Relaxed structures from a DFT study of the gas-phase oxidative addition RhCl3 + HI → RhHCl3I

They can include metastable forms and fragments. Learned potentials proposed many of the starting structures.

A free molecule (3 Cl, 1 H, 1 I and 1 Rh atoms, triplet), relaxed in ωB97X-D3(BJ):
6
pbc="F F F"
Rh 0.293 -0.089 0.08
Cl 1.013 0.05 2.156
Cl 0.621 -2.22 -0.391
Cl -0.164 2.186 -0.13
H -1.081 -0.384 0.556
I -0.682 0.456 -2.27

A free molecule (3 Cl, 1 H, 1 I and 1 Rh atoms, singlet), relaxed in ωB97X-D3(BJ):
6
pbc="F F F"
Rh 0.3 -0.092 0.067
Cl 1.072 0.035 2.122
Cl 0.688 -2.193 -0.47
Cl -0.241 2.18 -0.062
H -1.047 -0.448 0.573
I -0.773 0.517 -2.23

The reactants' complex (3 Cl, 1 H, 1 I and 1 Rh atoms, singlet), relaxed in ωB97X-D3(BJ):
6
pbc="F F F"
Rh -0.165 -0.68 0.061
Cl -0.054 0.153 -1.959
Cl -0.875 -2.673 -0.55
Cl -2.065 0.042 0.899
I 0.838 1.575 1.093
H 2.321 1.582 0.457
